Relaxed structures: AlP/AlAs on AlAs0.5P0.5(001)

Each layer is strained to the substrate's lattice, and an alloy is one quasirandom cell.

A superlattice of the two layers (12 Al, 6 As and 6 P atoms), relaxed in r2SCAN:
24
Lattice="3.9343 0 0 0 3.9343 0 0 0 33.3631" pbc="T T T"
Al 0 0 0.692
P 1.967 0 2.032
Al 1.967 1.967 3.37
P 0 1.967 4.708
Al 0 0 6.046
P 1.967 0 7.386
Al 1.967 1.967 8.725
P 0 1.967 10.066
Al 0 0 11.407
P 1.967 0 12.749
Al 1.967 1.967 14.092
P 0 1.967 15.432
Al 0 0 16.778
As 1.967 0 18.218
Al 1.967 1.967 19.66
As 0 1.967 21.102
Al 0 0 22.543
As 1.967 0 23.984
Al 1.967 1.967 25.425
As 0 1.967 26.864
Al 0 0 28.303
As 1.967 0 29.741
Al 1.967 1.967 31.178
As 0 1.967 32.618
